Relaxed surfaces of Ru5B4Ir3 (P-6m2)

Miller indices refer to the conventional cell with roughly a = 2.8 Å, c = 20.3 Å. A slab's termination, or an adsorbate's site, needn't be the most stable one. Unless it was free, the lattice is the bulk crystal's, which may come from another functional.

A (0001) slab (4 B, 3 Ir and 5 Ru atoms), relaxed in RPBE with the first 8 atoms held:
12
Lattice="2.8223 0 0 -1.4112 2.4442 0 0 0 32.5838" pbc="T T F"
B 0 1.629 10.791
Ru 0 0 12.282
B 0 1.629 13.721
Ru 0 0 15.179
B 0 1.629 16.638
Ru 0 0 18.076
B 0 1.629 19.568
Ru 0 0 20.953
Ir 0 1.629 7.263
Ru 0 0 9.411
Ir 0 1.629 23.143
Ir 1.411 0.815 25.317

A (0001) slab with N added as an adsorbate (16 B, 12 Ir, 1 N and 20 Ru atoms), relaxed in RPBE with the first 40 atoms held:
49
Lattice="5.6446 0 0 -2.8223 4.8884 0 0 0 32.5838" pbc="T T F"
Ir 0 1.629 6.013
Ir 2.822 1.629 6.013
Ir -1.411 4.074 6.013
Ir 1.411 4.074 6.013
Ru 0 0 8.161
Ru 2.822 0 8.161
Ru -1.411 2.444 8.161
Ru 1.411 2.444 8.161
B 0 1.629 9.541
B 2.822 1.629 9.541
B -1.411 4.074 9.541
B 1.411 4.074 9.541
Ru 0 0 11.032
Ru 2.822 0 11.032
Ru -1.411 2.444 11.032
Ru 1.411 2.444 11.032
B 0 1.629 12.471
B 2.822 1.629 12.471
B -1.411 4.074 12.471
B 1.411 4.074 12.471
Ru 0 0 13.929
Ru 2.822 0 13.929
Ru -1.411 2.444 13.929
Ru 1.411 2.444 13.929
B 0 1.629 15.388
B 2.822 1.629 15.388
B -1.411 4.074 15.388
B 1.411 4.074 15.388
Ru 0 0 16.826
Ru 2.822 0 16.826
Ru -1.411 2.444 16.826
Ru 1.411 2.444 16.826
B 0 1.629 18.318
B 2.822 1.629 18.318
B -1.411 4.074 18.318
B 1.411 4.074 18.318
Ru 0 0 19.703
Ru 2.822 0 19.703
Ru -1.411 2.444 19.703
Ru 1.411 2.444 19.703
Ir -1.411 4.074 21.849
Ir 0.007 1.633 21.898
Ir 2.815 1.633 21.898
Ir 1.411 4.066 21.898
Ir 4.234 0.815 24.056
Ir 1.411 0.87 24.146
Ir 0.048 3.231 24.146
Ir 2.775 3.231 24.146
N -1.411 4.074 25.172

A (0001) slab with N added as an adsorbate (16 B, 12 Ir, 1 N and 20 Ru atoms), relaxed in RPBE with the first 40 atoms held:
49
Lattice="5.6446 0 0 -2.8223 4.8884 0 0 0 32.5838" pbc="T T F"
Ir 0 1.629 6.013
Ir 2.822 1.629 6.013
Ir -1.411 4.074 6.013
Ir 1.411 4.074 6.013
Ru 0 0 8.161
Ru 2.822 0 8.161
Ru -1.411 2.444 8.161
Ru 1.411 2.444 8.161
B 0 1.629 9.541
B 2.822 1.629 9.541
B -1.411 4.074 9.541
B 1.411 4.074 9.541
Ru 0 0 11.032
Ru 2.822 0 11.032
Ru -1.411 2.444 11.032
Ru 1.411 2.444 11.032
B 0 1.629 12.471
B 2.822 1.629 12.471
B -1.411 4.074 12.471
B 1.411 4.074 12.471
Ru 0 0 13.929
Ru 2.822 0 13.929
Ru -1.411 2.444 13.929
Ru 1.411 2.444 13.929
B 0 1.629 15.388
B 2.822 1.629 15.388
B -1.411 4.074 15.388
B 1.411 4.074 15.388
Ru 0 0 16.826
Ru 2.822 0 16.826
Ru -1.411 2.444 16.826
Ru 1.411 2.444 16.826
B 0 1.629 18.318
B 2.822 1.629 18.318
B -1.411 4.074 18.318
B 1.411 4.074 18.318
Ru 0 0 19.703
Ru 2.822 0 19.703
Ru -1.411 2.444 19.703
Ru 1.411 2.444 19.703
Ir 0 1.623 21.886
Ir 2.822 1.629 21.901
Ir -1.417 4.077 21.886
Ir 1.417 4.077 21.886
Ir 0 3.259 24.053
Ir 1.51 0.872 24.165
Ir 4.135 0.872 24.165
Ir 2.822 3.145 24.165
N 0 0 25.048

A (0001) slab with O added as an adsorbate (16 B, 12 Ir, 1 O and 20 Ru atoms), relaxed in RPBE with the first 40 atoms held:
49
Lattice="5.6446 0 0 -2.8223 4.8884 0 0 0 32.5838" pbc="T T F"
Ir 0 1.629 6.013
Ir 2.822 1.629 6.013
Ir -1.411 4.074 6.013
Ir 1.411 4.074 6.013
Ru 0 0 8.161
Ru 2.822 0 8.161
Ru -1.411 2.444 8.161
Ru 1.411 2.444 8.161
B 0 1.629 9.541
B 2.822 1.629 9.541
B -1.411 4.074 9.541
B 1.411 4.074 9.541
Ru 0 0 11.032
Ru 2.822 0 11.032
Ru -1.411 2.444 11.032
Ru 1.411 2.444 11.032
B 0 1.629 12.471
B 2.822 1.629 12.471
B -1.411 4.074 12.471
B 1.411 4.074 12.471
Ru 0 0 13.929
Ru 2.822 0 13.929
Ru -1.411 2.444 13.929
Ru 1.411 2.444 13.929
B 0 1.629 15.388
B 2.822 1.629 15.388
B -1.411 4.074 15.388
B 1.411 4.074 15.388
Ru 0 0 16.826
Ru 2.822 0 16.826
Ru -1.411 2.444 16.826
Ru 1.411 2.444 16.826
B 0 1.629 18.318
B 2.822 1.629 18.318
B -1.411 4.074 18.318
B 1.411 4.074 18.318
Ru 0 0 19.703
Ru 2.822 0 19.703
Ru -1.411 2.444 19.703
Ru 1.411 2.444 19.703
Ir 0 1.624 21.887
Ir 2.822 1.629 21.886
Ir -1.416 4.076 21.887
Ir 1.416 4.076 21.887
Ir 0 3.259 24.064
Ir 1.518 0.876 24.153
Ir 4.127 0.876 24.153
Ir 2.822 3.136 24.153
O 0 0 25.212

A (0001) slab with O added as an adsorbate (16 B, 12 Ir, 1 O and 20 Ru atoms), relaxed in RPBE with the first 40 atoms held:
49
Lattice="5.6446 0 0 -2.8223 4.8884 0 0 0 32.5838" pbc="T T F"
Ir 0 1.629 6.013
Ir 2.822 1.629 6.013
Ir -1.411 4.074 6.013
Ir 1.411 4.074 6.013
Ru 0 0 8.161
Ru 2.822 0 8.161
Ru -1.411 2.444 8.161
Ru 1.411 2.444 8.161
B 0 1.629 9.541
B 2.822 1.629 9.541
B -1.411 4.074 9.541
B 1.411 4.074 9.541
Ru 0 0 11.032
Ru 2.822 0 11.032
Ru -1.411 2.444 11.032
Ru 1.411 2.444 11.032
B 0 1.629 12.471
B 2.822 1.629 12.471
B -1.411 4.074 12.471
B 1.411 4.074 12.471
Ru 0 0 13.929
Ru 2.822 0 13.929
Ru -1.411 2.444 13.929
Ru 1.411 2.444 13.929
B 0 1.629 15.388
B 2.822 1.629 15.388
B -1.411 4.074 15.388
B 1.411 4.074 15.388
Ru 0 0 16.826
Ru 2.822 0 16.826
Ru -1.411 2.444 16.826
Ru 1.411 2.444 16.826
B 0 1.629 18.318
B 2.822 1.629 18.318
B -1.411 4.074 18.318
B 1.411 4.074 18.318
Ru 0 0 19.703
Ru 2.822 0 19.703
Ru -1.411 2.444 19.703
Ru 1.411 2.444 19.703
Ir 0.006 1.633 21.881
Ir 2.817 1.633 21.881
Ir -1.411 4.074 21.861
Ir 1.411 4.067 21.881
Ir 4.233 0.815 24.05
Ir 1.411 0.915 24.143
Ir 0.086 3.209 24.143
Ir 2.736 3.209 24.143
O -1.411 4.074 25.251
